Relaxed surfaces of Hf3SiC (Cmcm)

Miller indices refer to the conventional cell with roughly a = 3.4 Å, b = 11.1 Å, c = 8.7 Å. A slab's termination, or an adsorbate's site, needn't be the most stable one. Unless it was free, the lattice is the bulk crystal's, which may come from another functional.

A (130) slab (8 C, 24 Hf and 8 Si atoms), relaxed in RPBE:
40
Lattice="7.6159 0 0 0 8.7589 0 0 0 23.8345" pbc="T T F"
Si 2.062 6.569 7.435
Hf 4.737 6.569 7.83
Hf 7.424 4.887 7.936
Hf 7.424 8.251 7.936
C 5.243 0.006 8.125
C 5.243 4.374 8.125
Si 0.815 2.19 8.318
Hf 3.013 0.451 8.451
Hf 3.013 3.928 8.451
Hf 5.708 2.19 8.658
Si 7.327 6.569 10.035
Hf 2.504 6.569 10.254
Hf 5.186 4.833 10.424
Hf 5.186 8.305 10.424
C 2.918 0.014 10.671
C 2.918 4.365 10.671
Hf 0.694 0.487 10.864
Hf 0.694 3.892 10.864
Hf 3.449 2.19 11.093
Si 6.174 2.19 11.284
Si 4.93 6.569 12.551
Hf 0.039 6.569 12.742
Hf 2.794 4.866 12.97
Hf 2.794 8.272 12.97
C 0.571 4.394 13.163
C 0.571 8.744 13.163
Hf 5.918 0.454 13.41
Hf 5.918 3.926 13.41
Hf 0.984 2.19 13.581
Si 3.777 2.19 13.8
Hf 5.396 6.569 15.176
Hf 0.475 4.831 15.383
Hf 0.475 8.307 15.383
Si 2.673 6.569 15.516
C 5.862 4.385 15.709
C 5.862 8.753 15.709
Hf 3.68 0.507 15.899
Hf 3.68 3.872 15.899
Hf 6.367 2.19 16.004
Si 1.426 2.19 16.4

A (130) slab with H added as an adsorbate (8 C, 1 H, 24 Hf and 8 Si atoms), relaxed in RPBE with the first 20 atoms held:
41
Lattice="7.6159 0 0 0 8.7589 0 0 0 23.8345" pbc="T T F"
Si 2.062 6.569 6.185
Hf 4.737 6.569 6.58
Hf 7.424 4.887 6.686
Hf 7.424 8.251 6.686
C 5.243 0.006 6.875
C 5.243 4.374 6.875
Si 0.815 2.19 7.068
Hf 3.013 0.451 7.201
Hf 3.013 3.928 7.201
Hf 5.708 2.19 7.408
Si 7.327 6.569 8.785
Hf 2.504 6.569 9.004
Hf 5.186 4.833 9.174
Hf 5.186 8.305 9.174
C 2.918 0.014 9.421
C 2.918 4.365 9.421
Hf 0.694 0.487 9.614
Hf 0.694 3.892 9.614
Hf 3.449 2.19 9.843
Si 6.174 2.19 10.034
Si 4.934 6.569 11.304
Hf 0.041 6.569 11.488
Hf 2.797 4.863 11.719
Hf 2.797 8.276 11.719
C 0.575 4.396 11.912
C 0.575 8.742 11.912
Hf 5.919 0.454 12.165
Hf 5.919 3.926 12.165
Hf 0.984 2.19 12.326
Si 3.764 2.19 12.533
Hf 5.397 6.569 13.934
Hf 0.491 4.825 14.134
Hf 0.491 8.314 14.134
Si 2.68 6.569 14.303
C 5.885 4.39 14.461
C 5.885 8.749 14.461
Hf 3.699 0.51 14.653
Hf 3.699 3.87 14.652
Hf 6.396 2.19 14.755
Si 1.429 2.19 15.131
H 4.509 2.19 15.629

A (130) slab with H added as an adsorbate (8 C, 1 H, 24 Hf and 8 Si atoms), relaxed in RPBE with the first 20 atoms held:
41
Lattice="7.6159 0 0 0 8.7589 0 0 0 23.8345" pbc="T T F"
Si 2.062 6.569 6.185
Hf 4.737 6.569 6.58
Hf 7.424 4.887 6.686
Hf 7.424 8.251 6.686
C 5.243 0.006 6.875
C 5.243 4.374 6.875
Si 0.815 2.19 7.068
Hf 3.013 0.451 7.201
Hf 3.013 3.928 7.201
Hf 5.708 2.19 7.408
Si 7.327 6.569 8.785
Hf 2.504 6.569 9.004
Hf 5.186 4.833 9.174
Hf 5.186 8.305 9.174
C 2.918 0.014 9.421
C 2.918 4.365 9.421
Hf 0.694 0.487 9.614
Hf 0.694 3.892 9.614
Hf 3.449 2.19 9.843
Si 6.174 2.19 10.034
Si 4.939 6.569 11.314
Hf 0.049 6.569 11.455
Hf 2.795 4.867 11.716
Hf 2.795 8.271 11.716
C 0.579 4.399 11.923
C 0.579 8.739 11.923
Hf 5.926 0.44 12.166
Hf 5.926 3.94 12.166
Hf 0.979 2.19 12.33
Si 3.78 2.19 12.54
Hf 5.402 6.569 13.959
Hf 0.463 4.849 14.164
Hf 0.463 8.289 14.164
Si 2.683 6.569 14.254
C 5.841 0.018 14.453
C 5.841 4.362 14.453
Hf 3.673 0.51 14.642
Hf 3.673 3.869 14.642
Hf 6.364 2.19 14.742
H 7.263 6.569 14.899
Si 1.422 2.19 15.113
